Relaxed surfaces of Sc5Hf6N12 (C2/m)

Miller indices refer to the conventional cell with roughly a = 9.0 Å, b = 9.0 Å, c = 7.1 Å, beta = 108.6°. A slab's termination, or an adsorbate's site, needn't be the most stable one. Unless it was free, the lattice is the bulk crystal's, which may come from another functional.

A (40-1) slab (24 Hf, 48 N and 20 Sc atoms), relaxed in r2SCAN:
92
Lattice="8.9911 0 0 -4.4956 13.4108 0 0 0 21.9877" pbc="T T F"
N 4.496 13.325 7.333
N 4.496 0.058 7.557
N 4.496 4.428 7.619
N 2.357 6.704 7.607
Sc 4.496 6.694 7.598
N 6.634 6.704 7.607
N 4.496 8.965 7.589
Sc 0 2.128 7.721
Hf 4.496 2.246 7.692
N 2.266 2.253 7.665
N 6.725 2.253 7.665
N 0 4.297 7.659
Hf 2.109 4.569 7.703
Hf 6.882 4.569 7.703
Hf -2.18 8.83 7.705
Hf 2.18 8.83 7.705
N 0 9.093 7.695
N -2.279 11.15 7.666
N 2.279 11.15 7.666
Sc 0 11.224 7.668
Hf 4.496 11.193 7.719
Sc -2.309 13.405 7.655
Sc 2.309 13.405 7.655
N 4.496 6.66 9.711
N 4.496 2.254 9.777
N 2.245 4.483 9.817
N 6.746 4.483 9.817
N -2.239 8.925 9.82
N 2.239 8.925 9.82
N 4.496 11.082 9.806
N -2.189 13.408 9.816
Sc 0 13.408 9.835
N 2.189 13.408 9.816
Hf 2.174 2.16 9.885
Hf 6.818 2.16 9.885
N 0 2.304 9.905
Sc 0 4.567 9.879
Hf 4.496 4.57 9.896
Sc -2.241 6.704 9.891
Sc 2.241 6.704 9.891
Sc 4.496 8.822 9.919
Hf 0 8.854 9.859
Hf -2.289 11.248 9.881
N 0 11.172 9.854
Hf 2.289 11.248 9.881
N 0 6.746 10.029
N 0 13.375 11.959
Sc 2.255 0.007 12.097
Sc 6.737 0.007 12.097
Hf 0 2.14 12.091
Sc 4.496 2.143 12.109
N 4.496 4.406 12.083
Hf 2.322 4.55 12.102
Hf 6.669 4.55 12.102
Hf -2.289 8.873 12.107
N 0 8.949 12.134
Hf 2.289 8.873 12.107
Hf 0 11.266 12.128
Sc 4.496 11.299 12.069
N 2.25 2.227 12.171
N 6.741 2.227 12.171
N 0 4.456 12.211
N -2.189 6.712 12.171
Sc 0 6.713 12.152
N 2.189 6.712 12.171
N 4.496 9.038 12.182
N -2.239 11.196 12.167
N 2.239 11.196 12.167
N 0 0.05 12.277
Hf 2.386 2.141 14.284
Hf 6.605 2.141 14.284
N 4.496 2.413 14.329
Hf 0 4.464 14.296
N 2.23 4.457 14.323
N 6.761 4.457 14.323
Sc 4.496 4.582 14.267
Sc 2.309 6.716 14.333
Sc 6.682 6.716 14.333
Sc 0 8.897 14.319
Hf 4.496 8.928 14.268
N -2.279 8.971 14.322
N 2.279 8.971 14.322
N 0 11.028 14.293
Hf -2.18 11.291 14.282
Hf 2.18 11.291 14.282
Sc 0 0.016 14.39
N 2.138 0.006 14.381
N 6.853 0.006 14.381
N 0 2.282 14.368
N 0 6.652 14.43
N 4.496 11.156 14.398
N 4.496 6.796 14.655

A (40-1) slab with H added as an adsorbate (1 H, 24 Hf, 48 N and 20 Sc atoms), relaxed in r2SCAN with the first 46 atoms held:
93
Lattice="8.9911 0 0 -4.4956 13.4108 0 0 0 21.9877" pbc="T T F"
N 4.496 13.325 6.083
N 4.496 0.058 6.307
Sc 4.496 6.694 6.348
N 4.496 8.965 6.339
Hf 4.496 2.246 6.442
N 2.266 2.253 6.415
N 6.725 2.253 6.415
N 0 4.297 6.409
N 4.496 4.428 6.369
N 2.357 6.704 6.357
N 6.634 6.704 6.357
N 0 9.093 6.445
N -2.279 11.15 6.416
N 2.279 11.15 6.416
Sc 0 11.224 6.418
Sc -2.309 13.405 6.405
Sc 2.309 13.405 6.405
Sc 0 2.128 6.471
Hf 2.109 4.569 6.453
Hf 6.882 4.569 6.453
Hf -2.18 8.83 6.455
Hf 2.18 8.83 6.455
Hf 4.496 11.193 6.469
N 4.496 2.254 8.527
N 4.496 6.66 8.461
Hf 2.174 2.16 8.635
Hf 6.818 2.16 8.635
N 2.245 4.483 8.567
N 6.746 4.483 8.567
Sc 0 4.567 8.629
Hf 4.496 4.57 8.646
Sc -2.241 6.704 8.641
Sc 2.241 6.704 8.641
N -2.239 8.925 8.57
Hf 0 8.854 8.609
N 2.239 8.925 8.57
N 4.496 11.082 8.556
Hf -2.289 11.248 8.631
N 0 11.172 8.604
Hf 2.289 11.248 8.631
N -2.189 13.408 8.566
Sc 0 13.408 8.585
N 2.189 13.408 8.566
N 0 2.304 8.655
Sc 4.496 8.822 8.669
N 0 6.746 8.779
N -0.005 13.38 10.727
Sc 2.269 0.005 10.822
Sc 6.737 0.004 10.847
Hf 0.004 2.14 10.843
N 4.496 4.413 10.831
Hf 6.669 4.549 10.843
Hf 2.321 4.565 10.833
Hf -2.291 8.86 10.836
Hf 2.28 8.876 10.846
Sc 4.498 11.294 10.819
Sc 4.494 2.144 10.857
N 2.247 2.244 10.912
N 6.745 2.225 10.921
N -2.192 6.707 10.916
Sc -0.002 6.716 10.893
N 2.188 6.715 10.917
N -0.001 8.946 10.884
N 4.489 9.028 10.923
N -2.246 11.179 10.908
N 2.241 11.197 10.917
Hf -0.003 11.264 10.877
N -0.006 4.459 10.957
N 0.038 0.047 11.072
Hf 6.611 2.148 13.031
Hf 2.36 2.293 13.013
Hf -0.03 4.482 13.037
Sc 4.511 4.598 13.005
Hf 4.47 8.901 13.001
Hf -2.211 11.135 13.008
Hf 2.186 11.279 13.028
N 6.885 0.008 13.149
N 0.014 2.284 13.126
N 4.479 2.406 13.09
N 6.759 4.45 13.078
N 2.229 4.459 13.08
Sc 2.299 6.711 13.072
Sc 6.683 6.721 13.071
Sc 0.019 8.89 13.063
N -2.282 8.969 13.081
N 2.274 8.977 13.079
N -0.02 11.037 13.059
N 4.507 11.152 13.149
Sc 0.013 0.012 13.16
N 2.225 0.009 13.241
N -0.004 6.653 13.18
N 4.492 6.79 13.393
H -1.277 13.407 13.511

A (40-1) slab with H added as an adsorbate (1 H, 24 Hf, 48 N and 20 Sc atoms), relaxed in r2SCAN with the first 46 atoms held:
93
Lattice="8.9911 0 0 -4.4956 13.4108 0 0 0 21.9877" pbc="T T F"
N 4.496 13.325 6.083
N 4.496 0.058 6.307
Sc 4.496 6.694 6.348
N 4.496 8.965 6.339
Hf 4.496 2.246 6.442
N 2.266 2.253 6.415
N 6.725 2.253 6.415
N 0 4.297 6.409
N 4.496 4.428 6.369
N 2.357 6.704 6.357
N 6.634 6.704 6.357
N 0 9.093 6.445
N -2.279 11.15 6.416
N 2.279 11.15 6.416
Sc 0 11.224 6.418
Sc -2.309 13.405 6.405
Sc 2.309 13.405 6.405
Sc 0 2.128 6.471
Hf 2.109 4.569 6.453
Hf 6.882 4.569 6.453
Hf -2.18 8.83 6.455
Hf 2.18 8.83 6.455
Hf 4.496 11.193 6.469
N 4.496 2.254 8.527
N 4.496 6.66 8.461
Hf 2.174 2.16 8.635
Hf 6.818 2.16 8.635
N 2.245 4.483 8.567
N 6.746 4.483 8.567
Sc 0 4.567 8.629
Hf 4.496 4.57 8.646
Sc -2.241 6.704 8.641
Sc 2.241 6.704 8.641
N -2.239 8.925 8.57
Hf 0 8.854 8.609
N 2.239 8.925 8.57
N 4.496 11.082 8.556
Hf -2.289 11.248 8.631
N 0 11.172 8.604
Hf 2.289 11.248 8.631
N -2.189 13.408 8.566
Sc 0 13.408 8.585
N 2.189 13.408 8.566
N 0 2.304 8.655
Sc 4.496 8.822 8.669
N 0 6.746 8.779
N 0 13.38 10.709
Sc 2.257 0.006 10.835
Sc 6.733 0.006 10.835
Hf 0 2.132 10.831
Sc 4.495 2.133 10.847
N 4.495 4.411 10.841
Hf 2.314 4.539 10.848
Hf 6.677 4.539 10.848
Sc 4.495 11.313 10.802
N 2.248 2.227 10.915
N 6.743 2.227 10.915
N -2.195 6.712 10.943
Sc 0 6.712 10.881
N 2.195 6.713 10.943
Hf -2.272 8.886 10.854
N 0 8.949 10.885
Hf 2.272 8.886 10.854
N 4.496 9.04 10.949
N -2.239 11.198 10.912
N 2.239 11.197 10.912
Hf 0 11.272 10.861
N 0 0.044 11.029
N 0 4.452 10.957
Hf 2.376 2.131 13.027
Hf 6.615 2.131 13.027
Hf 0 4.437 13.036
Sc 4.495 4.512 12.988
Hf 4.495 9.032 13
N 0 11.042 13.046
Hf -2.158 11.304 13.025
Hf 2.157 11.304 13.025
Sc 0 0.014 13.134
N 2.139 0.008 13.139
N 6.852 0.008 13.139
N 0 2.273 13.118
N 4.495 2.406 13.08
N 2.227 4.456 13.087
N 6.764 4.456 13.087
Sc -2.226 6.714 13.061
Sc 2.226 6.714 13.062
Sc 0 8.917 13.06
N -2.282 8.974 13.089
N 2.282 8.974 13.089
N 4.495 11.154 13.149
N 0 6.655 13.182
N 4.496 6.782 13.611
H 4.497 6.747 14.641

A (40-1) slab with H added as an adsorbate (1 H, 24 Hf, 48 N and 20 Sc atoms), relaxed in r2SCAN with the first 46 atoms held:
93
Lattice="8.9911 0 0 -4.4956 13.4108 0 0 0 21.9877" pbc="T T F"
N 4.496 13.325 6.083
N 4.496 0.058 6.307
Sc 4.496 6.694 6.348
N 4.496 8.965 6.339
Hf 4.496 2.246 6.442
N 2.266 2.253 6.415
N 6.725 2.253 6.415
N 0 4.297 6.409
N 4.496 4.428 6.369
N 2.357 6.704 6.357
N 6.634 6.704 6.357
N 0 9.093 6.445
N -2.279 11.15 6.416
N 2.279 11.15 6.416
Sc 0 11.224 6.418
Sc -2.309 13.405 6.405
Sc 2.309 13.405 6.405
Sc 0 2.128 6.471
Hf 2.109 4.569 6.453
Hf 6.882 4.569 6.453
Hf -2.18 8.83 6.455
Hf 2.18 8.83 6.455
Hf 4.496 11.193 6.469
N 4.496 2.254 8.527
N 4.496 6.66 8.461
Hf 2.174 2.16 8.635
Hf 6.818 2.16 8.635
N 2.245 4.483 8.567
N 6.746 4.483 8.567
Sc 0 4.567 8.629
Hf 4.496 4.57 8.646
Sc -2.241 6.704 8.641
Sc 2.241 6.704 8.641
N -2.239 8.925 8.57
Hf 0 8.854 8.609
N 2.239 8.925 8.57
N 4.496 11.082 8.556
Hf -2.289 11.248 8.631
N 0 11.172 8.604
Hf 2.289 11.248 8.631
N -2.189 13.408 8.566
Sc 0 13.408 8.585
N 2.189 13.408 8.566
N 0 2.304 8.655
Sc 4.496 8.822 8.669
N 0 6.746 8.779
N 0.002 13.378 10.71
N 4.495 4.397 10.838
Sc 4.491 11.301 10.823
Sc 2.25 0.01 10.851
Sc 6.734 0.029 10.88
Hf -0.028 2.148 10.867
Sc 4.527 2.149 10.889
N 2.252 2.228 10.921
N 6.752 2.237 10.882
Hf 2.321 4.546 10.856
Hf 6.669 4.523 10.868
N -2.188 6.711 10.921
Sc -0.003 6.707 10.907
N 2.186 6.711 10.923
Hf -2.293 8.87 10.855
N -0.002 8.949 10.883
Hf 2.289 8.868 10.856
N 4.493 9.04 10.932
N -2.24 11.199 10.92
N 2.234 11.199 10.922
Hf 0 11.265 10.88
N -0.007 0.053 11.033
N 0 4.454 10.964
Hf 2.372 2.142 13.039
N 6.761 4.466 13.046
Sc 4.493 4.58 13.032
Hf 4.493 8.925 13.021
N -0.004 11.024 13.039
Hf -2.185 11.291 13.035
Hf 2.176 11.287 13.039
N 2.134 0.003 13.123
N 0.046 2.284 13.082
N 4.48 2.414 13.076
Hf -0.013 4.452 13.058
N 2.23 4.455 13.07
Sc 2.304 6.711 13.086
Sc 6.679 6.711 13.081
Sc -0.004 8.892 13.072
N -2.282 8.969 13.068
N 2.278 8.969 13.071
N 4.495 11.155 13.147
N 2.355 13.398 13.117
Sc -0.003 0.021 13.155
N -0.003 6.653 13.176
Hf 6.549 2.109 13.31
N 4.492 6.795 13.397
H 6.776 2.28 15.178
